Relaxed structures from a DFT study of Sc on Cd's site at the coherent twin boundary on (111) in CdTe (F-43m)

They can include metastable forms and reference structures, such as a clean host or a free molecule. Learned potentials proposed many of the starting structures, and made any amorphous part.

A guest at one site (Cd119ScTe120, charge +1), relaxed in r2SCAN:
240
Lattice="13.9106 -8.0313 0 0 16.0625 0 0 0 37.8799" pbc="T T T"
Te 6.962 -4.021 2.82
Te 11.596 -4.018 2.835
Te 4.647 -0.006 2.825
Te 9.281 -0.004 2.819
Te 2.318 4.027 2.824
Te 6.953 4.014 2.834
Te 11.585 4.011 2.819
Te -0.001 8.04 2.82
Te 4.637 8.04 2.819
Te 9.266 8.027 2.82
Te 13.9 8.025 2.824
Te 2.319 12.05 2.834
Cd 2.318 -1.332 3.722
Cd 0.006 2.673 3.724
Cd 4.631 2.674 3.722
Cd 6.973 -1.349 3.754
Cd 11.601 -1.335 3.762
Cd 9.273 2.667 3.763
Cd 13.903 2.683 3.762
Cd 2.319 6.713 3.753
Cd 6.947 6.696 3.762
Cd 11.575 6.682 3.753
Cd 4.645 10.714 3.763
Cd 9.275 10.699 3.762
Te 9.278 -5.354 6.608
Te 2.317 -1.308 6.625
Te 6.962 -1.342 6.601
Te 11.594 -1.342 6.608
Te 0.026 2.662 6.626
Te 4.61 2.662 6.625
Te 9.268 2.677 6.609
Te 2.318 6.701 6.601
Te 6.953 6.689 6.609
Te 11.585 6.688 6.601
Te 0.002 10.713 6.608
Te 4.635 10.713 6.609
Cd 4.676 -2.693 7.585
Cd 9.28 -2.68 7.577
Sc 2.318 1.339 7.573
Cd 6.99 1.313 7.586
Cd 11.592 1.339 7.568
Cd 13.869 5.336 7.587
Cd 0.005 5.399 7.586
Cd 4.632 5.399 7.586
Cd 9.267 5.351 7.576
Cd 11.555 9.343 7.586
Cd 2.319 9.377 7.576
Cd 6.955 9.37 7.568
Te 4.645 -2.679 10.415
Te 9.276 -2.678 10.413
Te 2.319 1.338 10.378
Te 6.961 1.333 10.416
Te 11.593 1.339 10.407
Te 0.002 5.361 10.416
Te 4.636 5.361 10.416
Te 9.273 5.353 10.412
Te 13.904 5.352 10.416
Te 2.319 9.372 10.412
Te 6.956 9.37 10.407
Te 11.588 9.365 10.416
Cd 13.871 -5.331 11.379
Cd 6.964 -1.344 11.382
Cd 11.585 -1.332 11.374
Cd 4.678 2.7 11.38
Cd 9.284 2.68 11.374
Cd 2.319 6.703 11.382
Cd 6.964 6.699 11.374
Cd 11.584 6.688 11.382
Cd -0.001 10.698 11.374
Cd 4.64 10.698 11.374
Cd 9.265 10.712 11.374
Cd 2.32 14.677 11.38
Te 9.277 -5.357 14.201
Te 2.319 -1.329 14.197
Te 6.961 -1.341 14.206
Te 11.597 -1.339 14.201
Te 0.009 2.673 14.197
Te 4.63 2.672 14.197
Te 9.273 2.674 14.201
Te 2.319 6.699 14.206
Te 6.953 6.692 14.201
Te 11.588 6.69 14.206
Te 0 10.711 14.201
Te 4.64 10.712 14.201
Cd 6.96 -4.02 15.161
Cd 11.594 -4.016 15.151
Cd 4.646 -0.005 15.159
Cd 9.28 -0.001 15.161
Cd 2.319 4.025 15.159
Cd 6.955 4.015 15.152
Cd 11.59 4.012 15.161
Cd -0.001 8.036 15.161
Cd 4.639 8.036 15.161
Cd 9.27 8.03 15.161
Cd 13.903 8.027 15.159
Cd 2.319 12.048 15.152
Te 6.957 -4.016 17.99
Te 11.596 -4.018 17.982
Te 0.001 0 17.986
Te 4.637 0 17.987
Te 9.276 -0.001 17.99
Te 2.319 4.016 17.986
Te 6.953 4.014 17.982
Te 11.591 4.015 17.99
Te 0.001 8.033 17.99
Te 4.637 8.033 17.99
Te 9.273 8.03 17.99
Te 2.319 12.051 17.982
Cd 11.592 -6.693 18.939
Cd 4.638 -2.678 18.939
Cd 9.278 -2.679 18.938
Cd 2.319 1.339 18.939
Cd 6.957 1.338 18.939
Cd 11.593 1.339 18.943
Cd 0 5.355 18.939
Cd 4.638 5.355 18.939
Cd 9.271 5.352 18.939
Cd 2.319 9.374 18.938
Cd 6.956 9.37 18.943
Cd 0 13.385 18.939
Te 11.593 -6.693 21.772
Te 4.637 -2.677 21.772
Te 9.275 -2.678 21.772
Te 2.319 1.339 21.771
Te 6.955 1.339 21.772
Te 11.592 1.339 21.775
Te 0 5.354 21.772
Te 4.637 5.354 21.772
Te 9.272 5.353 21.772
Te 2.319 9.372 21.772
Te 6.956 9.37 21.775
Te 0 13.386 21.772
Cd 9.274 -5.354 22.721
Cd 2.319 -1.338 22.721
Cd 6.957 -1.339 22.719
Cd 11.593 -1.339 22.721
Cd 0 2.677 22.721
Cd 4.637 2.677 22.721
Cd 9.273 2.677 22.721
Cd 2.319 6.694 22.719
Cd 6.955 6.692 22.721
Cd 11.591 6.692 22.719
Cd 0 10.709 22.721
Cd 4.637 10.709 22.721
Te 9.274 -5.354 25.558
Te 2.318 -1.338 25.557
Te 6.955 -1.339 25.556
Te 11.592 -1.339 25.558
Te 0 2.677 25.557
Te 4.636 2.677 25.557
Te 9.273 2.677 25.558
Te 2.318 6.693 25.556
Te 6.955 6.693 25.558
Te 11.592 6.693 25.556
Te 0 10.709 25.558
Te 4.637 10.709 25.558
Cd 6.955 -4.015 26.505
Cd 11.593 -4.016 26.505
Cd -0.001 0 26.506
Cd 4.637 0 26.506
Cd 9.273 0 26.505
Cd 2.318 4.016 26.506
Cd 6.955 4.015 26.505
Cd 11.592 4.016 26.505
Cd 0 8.031 26.505
Cd 4.636 8.031 26.505
Cd 9.274 8.031 26.505
Cd 2.318 12.048 26.505
Te 6.955 -4.015 29.351
Te 11.593 -4.016 29.351
Te -0.001 0 29.352
Te 4.637 -0.001 29.352
Te 9.273 -0.001 29.351
Te 2.318 4.016 29.352
Te 6.954 4.015 29.351
Te 11.591 4.016 29.351
Te 0 8.031 29.351
Te 4.636 8.031 29.351
Te 9.274 8.031 29.351
Te 2.318 12.048 29.351
Cd 9.274 -5.355 30.29
Cd 2.318 -1.338 30.292
Cd 6.956 -1.339 30.294
Cd 11.592 -1.339 30.29
Cd 0 2.677 30.292
Cd 4.636 2.677 30.292
Cd 9.273 2.677 30.29
Cd 2.318 6.693 30.293
Cd 6.955 6.692 30.29
Cd 11.591 6.692 30.294
Cd 0 10.709 30.29
Cd 4.637 10.709 30.29
Te 9.275 -5.354 33.134
Te 2.318 -1.338 33.136
Te 6.957 -1.34 33.138
Te 11.593 -1.339 33.134
Te 0 2.677 33.136
Te 4.637 2.677 33.136
Te 9.273 2.677 33.134
Te 2.318 6.694 33.138
Te 6.954 6.692 33.134
Te 11.591 6.692 33.138
Te 0 10.709 33.134
Te 4.636 10.709 33.134
Cd 11.592 -6.693 34.071
Cd 4.637 -2.677 34.071
Cd 9.276 -2.679 34.072
Cd 2.318 1.338 34.071
Cd 6.955 1.338 34.071
Cd 11.592 1.338 34.067
Cd 0 5.354 34.071
Cd 4.637 5.354 34.071
Cd 9.271 5.353 34.072
Cd 2.318 9.372 34.072
Cd 6.955 9.37 34.067
Cd 0 13.385 34.072
Te 4.638 -2.678 36.921
Te 9.279 -2.681 36.921
Te 2.318 1.338 36.922
Te 6.956 1.338 36.921
Te 11.592 1.338 36.914
Te -0.001 5.356 36.921
Te 4.637 5.355 36.921
Te 9.268 5.351 36.921
Te 2.318 9.376 36.921
Te 6.955 9.369 36.914
Te 11.59 9.369 36.921
Te -0.001 13.384 36.921
Cd 6.958 -4.018 37.849
Cd 4.638 -0.001 37.846
Cd 9.277 -0.002 37.849
Cd 2.318 4.017 37.846
Cd 11.588 4.014 37.849
Cd 0 8.035 37.849
Cd 4.637 8.035 37.849
Cd 9.27 8.029 37.849
Cd 13.909 8.03 37.846
Cd 11.596 -4.018 37.859
Cd 6.951 4.013 37.859
Cd 2.319 12.051 37.859

A guest at one site (Cd119ScTe120, charge +1), relaxed in r2SCAN:
240
Lattice="13.9106 -8.0313 0 0 16.0625 0 0 0 37.8799" pbc="T T T"
Te 13.909 -8.032 2.826
Te 6.956 -4.013 2.828
Te 11.593 -4.018 2.828
Te 4.636 -0.003 2.828
Te 9.275 -0.001 2.826
Te 2.316 4.017 2.828
Te 6.957 4.017 2.828
Te 11.59 4.014 2.828
Te 0.002 8.031 2.828
Te 4.636 8.033 2.826
Te 9.271 8.031 2.828
Te 2.317 12.049 2.828
Cd 4.636 2.677 3.743
Cd 9.273 -5.354 3.76
Cd 2.316 -1.337 3.761
Cd 6.958 -1.337 3.761
Cd 11.594 -1.34 3.757
Cd 0 2.674 3.761
Cd 9.273 2.674 3.761
Cd 2.321 6.694 3.761
Cd 6.952 6.694 3.761
Cd 11.59 6.692 3.757
Cd 0 10.708 3.76
Cd 4.637 10.71 3.757
Te 9.273 -5.354 6.61
Te 13.906 -5.354 6.617
Te 6.957 -1.342 6.617
Te 11.592 -1.338 6.607
Te 4.636 2.677 6.605
Te 9.278 2.677 6.617
Te 2.316 6.696 6.617
Te 6.957 6.696 6.617
Te 11.592 6.693 6.607
Te 0 10.708 6.61
Te 4.637 10.708 6.607
Te 2.316 14.721 6.617
Cd 13.906 -2.675 7.547
Cd 2.314 1.336 7.516
Cd 6.959 1.336 7.516
Cd 4.637 5.36 7.514
Cd 9.278 5.356 7.546
Cd 4.637 13.381 7.546
Cd 9.281 -2.68 7.553
Cd 11.598 1.334 7.554
Cd 13.904 5.351 7.553
Cd 2.319 9.377 7.554
Cd 6.954 9.378 7.554
Cd 11.586 9.365 7.554
Te 11.595 -6.696 10.405
Te 9.275 -2.674 10.405
Te 13.905 -2.674 10.4
Te 2.333 1.347 10.421
Te 6.941 1.347 10.421
Te 11.59 1.336 10.405
Te 4.637 5.337 10.42
Te 9.28 5.358 10.399
Te 2.322 9.369 10.405
Te 6.952 9.368 10.405
Te -0.001 13.388 10.405
Te 4.637 13.378 10.399
Sc 4.637 2.677 11.326
Cd 9.274 -5.355 11.361
Cd 13.869 -5.327 11.38
Cd 6.953 -1.388 11.381
Cd 11.587 -1.336 11.371
Cd 9.315 2.704 11.38
Cd 2.276 6.714 11.38
Cd 7 6.714 11.38
Cd 11.598 6.695 11.371
Cd 0 10.708 11.361
Cd 4.637 10.702 11.371
Cd 2.321 14.674 11.381
Te 4.638 2.677 14.137
Te 9.275 -5.354 14.195
Te 13.907 -5.364 14.204
Te 6.967 -1.338 14.204
Te 11.6 -1.343 14.201
Te 9.279 2.667 14.203
Te 2.325 6.701 14.204
Te 6.949 6.702 14.204
Te 11.585 6.688 14.201
Te 0.001 10.708 14.195
Te 4.638 10.717 14.201
Te 2.308 14.725 14.204
Cd 11.586 -4.016 15.162
Cd 4.638 -0.04 15.155
Cd 9.291 -0.01 15.168
Cd 13.908 0.006 15.162
Cd 2.285 4.035 15.154
Cd 6.992 4.036 15.156
Cd 11.6 4.015 15.162
Cd 4.637 8.05 15.168
Cd 9.278 8.038 15.162
Cd 13.895 8.022 15.168
Cd 2.315 12.04 15.162
Cd 6.96 12.04 15.162
Te 6.958 -4.012 17.989
Te 11.595 -4.019 17.989
Te 4.637 0.011 17.974
Te 9.28 -0.003 17.993
Te 2.329 4.01 17.974
Te 6.946 4.01 17.975
Te 11.59 4.012 17.989
Te 0.005 8.031 17.989
Te 4.638 8.038 17.993
Te 9.27 8.031 17.989
Te 13.906 8.028 17.993
Te 2.317 12.051 17.989
Cd 4.637 -2.672 18.935
Cd 9.279 -2.681 18.948
Cd 2.312 1.335 18.941
Cd 6.963 1.334 18.941
Cd 11.598 1.337 18.948
Cd 0.005 5.351 18.935
Cd 4.637 5.362 18.941
Cd 9.27 5.351 18.935
Cd 13.907 5.351 18.948
Cd 2.318 9.375 18.948
Cd 6.957 9.375 18.948
Cd 11.587 9.368 18.948
Te 4.637 -2.672 21.766
Te 9.276 -2.678 21.776
Te 2.319 1.339 21.769
Te 6.955 1.339 21.769
Te 11.594 1.337 21.776
Te 0.005 5.352 21.766
Te 4.637 5.354 21.769
Te 9.27 5.352 21.766
Te 13.909 5.354 21.776
Te 2.319 9.372 21.777
Te 6.955 9.372 21.776
Te 11.591 9.369 21.776
Cd 9.274 -5.354 22.729
Cd 2.318 -1.339 22.724
Cd 6.956 -1.338 22.724
Cd 11.597 -1.342 22.723
Cd 0 2.677 22.724
Cd 4.637 2.677 22.724
Cd 9.274 2.676 22.724
Cd 2.319 6.693 22.724
Cd 6.955 6.693 22.724
Cd 11.588 6.69 22.724
Cd 0 10.708 22.729
Cd 4.637 10.714 22.723
Te 9.274 -5.354 25.561
Te 2.318 -1.338 25.557
Te 6.955 -1.338 25.557
Te 11.594 -1.34 25.557
Te 0.001 2.677 25.557
Te 4.637 2.677 25.556
Te 9.273 2.677 25.557
Te 2.319 6.692 25.557
Te 6.955 6.692 25.557
Te 11.59 6.691 25.557
Te 0 10.708 25.561
Te 4.637 10.711 25.557
Cd 6.955 -4.015 26.511
Cd 11.593 -4.016 26.511
Cd 4.637 0 26.51
Cd 9.275 -0.001 26.508
Cd 2.319 4.015 26.51
Cd 6.955 4.016 26.51
Cd 11.591 4.015 26.511
Cd 0.001 8.031 26.511
Cd 4.637 8.033 26.508
Cd 9.273 8.031 26.511
Cd 13.909 8.03 26.508
Cd 2.319 12.048 26.511
Te 6.955 -4.015 29.353
Te 11.592 -4.016 29.353
Te -0.001 0 29.351
Te 4.637 0 29.352
Te 9.274 0 29.351
Te 2.318 4.016 29.352
Te 6.955 4.016 29.352
Te 11.591 4.016 29.353
Te 0 8.031 29.353
Te 4.637 8.032 29.351
Te 9.273 8.031 29.353
Te 2.318 12.047 29.353
Cd 9.273 -5.354 30.297
Cd 2.318 -1.338 30.297
Cd 6.956 -1.338 30.297
Cd 11.592 -1.339 30.297
Cd 0 2.677 30.297
Cd 4.637 2.677 30.297
Cd 9.273 2.677 30.297
Cd 2.319 6.693 30.297
Cd 6.954 6.693 30.297
Cd 11.592 6.693 30.297
Cd 0 10.708 30.297
Cd 4.637 10.708 30.297
Te 9.273 -5.354 33.137
Te 2.318 -1.338 33.138
Te 6.955 -1.338 33.138
Te 11.592 -1.338 33.138
Te 0 2.677 33.138
Te 4.636 2.677 33.137
Te 9.273 2.677 33.138
Te 2.318 6.693 33.138
Te 6.955 6.693 33.138
Te 11.592 6.693 33.138
Te 0 10.708 33.137
Te 4.636 10.708 33.138
Cd 11.591 -6.693 34.078
Cd 4.637 -2.677 34.076
Cd 9.274 -2.677 34.078
Cd 2.318 1.339 34.077
Cd 6.955 1.339 34.078
Cd 11.592 1.339 34.078
Cd 0 5.354 34.076
Cd 4.636 5.354 34.077
Cd 9.273 5.354 34.077
Cd 2.318 9.37 34.078
Cd 6.955 9.37 34.078
Cd -0.001 13.385 34.078
Te 11.591 -6.693 36.923
Te 4.636 -2.677 36.922
Te 9.274 -2.678 36.923
Te 2.318 1.339 36.923
Te 6.954 1.339 36.923
Te 11.592 1.338 36.923
Te -0.001 5.354 36.922
Te 4.636 5.354 36.923
Te 9.273 5.354 36.922
Te 13.909 5.354 36.923
Te 2.318 9.371 36.923
Te 6.954 9.371 36.923
Cd 6.955 -4.014 37.859
Cd 11.592 -4.017 37.859
Cd -0.001 0 37.857
Cd 4.636 -0.001 37.857
Cd 9.273 0 37.857
Cd 2.317 4.016 37.858
Cd 6.956 4.016 37.857
Cd 11.591 4.014 37.859
Cd 0.001 8.031 37.859
Cd 4.636 8.031 37.857
Cd 9.272 8.031 37.859
Cd 2.317 12.048 37.859

A guest at one site (Cd119ScTe120, charge +1), relaxed in r2SCAN:
240
Lattice="13.9106 -8.0313 0 0 16.0625 0 0 0 37.8799" pbc="T T T"
Te 6.953 -4.012 2.823
Te 11.597 -4.016 2.822
Te 4.636 0.029 2.84
Te 9.281 -0.004 2.815
Te 2.343 4.002 2.839
Te 6.93 4.002 2.839
Te 11.588 4.016 2.822
Te 0.002 8.028 2.822
Te 4.637 8.04 2.815
Te 9.271 8.028 2.823
Te 13.904 8.028 2.815
Te 2.32 12.05 2.822
Cd 9.274 -5.354 3.779
Cd 13.874 -5.381 3.796
Cd 6.997 -1.355 3.794
Cd 11.599 -1.343 3.785
Sc 4.637 2.678 3.778
Cd 9.31 2.651 3.795
Cd 2.324 6.738 3.795
Cd 6.95 6.739 3.796
Cd 11.585 6.689 3.785
Cd -0.001 10.708 3.78
Cd 4.637 10.717 3.785
Cd 2.274 14.704 3.796
Te 9.274 -5.354 6.613
Te 13.907 -5.344 6.62
Te 6.949 -1.347 6.619
Te 11.586 -1.334 6.616
Te 4.637 2.677 6.583
Te 9.278 2.687 6.62
Te 2.308 6.692 6.62
Te 6.966 6.691 6.621
Te 11.6 6.697 6.616
Te 0.001 10.709 6.613
Te 4.638 10.701 6.616
Te 2.326 14.716 6.62
Cd 9.278 -2.682 7.582
Cd 13.895 -2.667 7.59
Cd 2.278 1.315 7.585
Cd 6.998 1.315 7.586
Cd 11.6 1.339 7.582
Cd 13.908 5.349 7.583
Cd 4.637 5.401 7.585
Cd 9.291 5.364 7.591
Cd 2.316 9.376 7.582
Cd 6.959 9.376 7.582
Cd 11.586 9.369 7.582
Cd 4.638 13.367 7.591
Te 11.593 -6.692 10.415
Te 4.638 -2.679 10.42
Te 9.274 -2.677 10.414
Te 2.324 1.341 10.408
Te 6.952 1.341 10.409
Te 11.593 1.339 10.415
Te 4.638 5.349 10.408
Te -0.001 5.355 10.419
Te 9.276 5.355 10.42
Te 2.319 9.37 10.415
Te 6.956 9.37 10.415
Te 0.001 13.385 10.415
Cd 9.274 -5.354 11.373
Cd 6.957 -1.34 11.37
Cd 11.59 -1.337 11.374
Cd -0.001 2.677 11.369
Cd 4.637 2.677 11.377
Cd 9.277 2.677 11.37
Cd 2.318 6.694 11.37
Cd 6.957 6.694 11.37
Cd 11.596 6.695 11.375
Cd 0.001 10.708 11.373
Cd 4.638 10.705 11.374
Cd 2.318 14.722 11.37
Te 9.275 -5.354 14.202
Te 2.319 -1.336 14.198
Te 6.957 -1.337 14.199
Te 11.594 -1.339 14.203
Te 0.003 2.675 14.198
Te 4.638 2.677 14.202
Te 9.273 2.675 14.198
Te 2.322 6.692 14.199
Te 6.954 6.692 14.198
Te 11.593 6.692 14.203
Te 0.001 10.708 14.202
Te 4.638 10.709 14.203
Cd 6.956 -4.014 15.152
Cd 11.595 -4.017 15.152
Cd 0 -0.001 15.155
Cd 4.638 -0.002 15.153
Cd 9.276 -0.001 15.155
Cd 2.318 4.016 15.153
Cd 6.958 4.017 15.153
Cd 11.592 4.014 15.152
Cd 0.003 8.03 15.152
Cd 4.638 8.032 15.155
Cd 9.273 8.031 15.152
Cd 2.319 12.049 15.152
Te 6.956 -4.015 17.985
Te 11.593 -4.017 17.985
Te 0 0 17.988
Te 4.637 0 17.986
Te 9.274 0 17.988
Te 2.319 4.015 17.986
Te 6.956 4.015 17.986
Te 11.592 4.015 17.985
Te 0.001 8.03 17.985
Te 4.637 8.031 17.988
Te 9.273 8.03 17.985
Te 2.319 12.047 17.985
Cd 11.591 -6.693 18.934
Cd 4.637 -2.678 18.935
Cd 9.275 -2.678 18.934
Cd 2.319 1.338 18.934
Cd 6.955 1.338 18.934
Cd 11.594 1.338 18.934
Cd 0 5.354 18.935
Cd 4.637 5.354 18.934
Cd 9.274 5.354 18.935
Cd 2.318 9.37 18.934
Cd 6.956 9.371 18.934
Cd 0 13.384 18.934
Te 11.592 -6.693 21.771
Te 4.637 -2.677 21.772
Te 9.274 -2.678 21.771
Te 2.319 1.338 21.771
Te 6.955 1.338 21.771
Te 11.592 1.338 21.771
Te 0 5.354 21.772
Te 4.637 5.354 21.771
Te 9.274 5.354 21.772
Te 2.318 9.37 21.771
Te 6.956 9.37 21.771
Te 0 13.385 21.771
Cd 9.274 -5.355 22.715
Cd 2.318 -1.339 22.715
Cd 6.956 -1.339 22.715
Cd 11.592 -1.339 22.715
Cd 0 2.677 22.715
Cd 4.637 2.677 22.716
Cd 9.274 2.676 22.715
Cd 2.319 6.693 22.715
Cd 6.955 6.693 22.715
Cd 11.592 6.693 22.715
Cd 0 10.708 22.715
Cd 4.637 10.708 22.715
Te 9.274 -5.354 25.556
Te 2.318 -1.338 25.556
Te 6.955 -1.338 25.555
Te 11.592 -1.339 25.555
Te 0 2.676 25.556
Te 4.637 2.677 25.556
Te 9.273 2.676 25.555
Te 2.319 6.692 25.556
Te 6.954 6.693 25.556
Te 11.592 6.693 25.555
Te 0 10.708 25.556
Te 4.637 10.708 25.555
Cd 6.955 -4.016 26.498
Cd 11.593 -4.016 26.498
Cd -0.001 -0.001 26.502
Cd 4.637 0 26.5
Cd 9.274 0 26.501
Cd 2.318 4.015 26.5
Cd 6.955 4.015 26.5
Cd 11.591 4.015 26.498
Cd 0 8.03 26.498
Cd 4.637 8.032 26.502
Cd 9.273 8.031 26.498
Cd 2.319 12.047 26.499
Te 6.955 -4.015 29.348
Te 11.593 -4.016 29.348
Te 2.318 4.016 29.35
Te 6.955 4.016 29.35
Te 11.591 4.015 29.348
Te 0 8.031 29.348
Te 9.273 8.031 29.348
Te 2.318 12.048 29.348
Te 4.636 0 29.35
Te 9.275 -0.001 29.352
Te 4.637 8.033 29.352
Te 13.909 8.03 29.352
Cd 9.273 -5.354 30.281
Cd 2.318 -1.339 30.286
Cd 6.955 -1.338 30.285
Cd 11.594 -1.34 30.287
Cd 0 2.677 30.285
Cd 4.637 2.677 30.284
Cd 9.274 2.677 30.286
Cd 2.318 6.693 30.285
Cd 6.955 6.693 30.285
Cd 11.589 6.691 30.287
Cd 0 10.708 30.281
Cd 4.637 10.711 30.287
Te 9.273 -5.354 33.128
Te 13.909 -5.354 33.135
Te 6.956 -1.339 33.134
Te 11.597 -1.341 33.135
Te 4.636 2.678 33.134
Te 9.275 2.677 33.135
Te 2.318 6.694 33.134
Te 6.955 6.695 33.134
Te 11.587 6.69 33.135
Te 0 10.709 33.128
Te 4.636 10.715 33.135
Te 2.317 14.723 33.135
Cd 4.637 -2.672 34.072
Cd 9.277 -2.679 34.063
Cd 2.317 1.338 34.059
Cd 6.956 1.338 34.059
Cd 11.595 1.337 34.063
Cd 0.004 5.352 34.072
Cd 4.637 5.356 34.059
Cd 9.269 5.352 34.072
Cd 13.907 5.353 34.063
Cd 2.318 9.374 34.063
Cd 6.955 9.374 34.063
Cd 11.589 9.368 34.063
Te 4.637 -2.673 36.928
Te 9.28 -2.681 36.913
Te 2.309 1.333 36.917
Te 6.965 1.333 36.917
Te 11.599 1.335 36.913
Te 13.903 5.35 36.913
Te 0.003 5.353 36.928
Te 4.637 5.366 36.918
Te 9.27 5.352 36.928
Te 2.318 9.378 36.913
Te 6.956 9.378 36.913
Te 11.584 9.366 36.913
Cd 4.637 0.007 37.819
Cd 9.29 -0.009 37.847
Cd 2.324 4.012 37.816
Cd 6.949 4.012 37.817
Cd 13.894 8.022 37.846
Cd 4.637 8.051 37.846
Cd 6.962 -4.01 37.856
Cd 11.593 -4.024 37.855
Cd 11.591 4.006 37.856
Cd 0.008 8.035 37.856
Cd 9.265 8.035 37.856
Cd 2.311 12.053 37.856
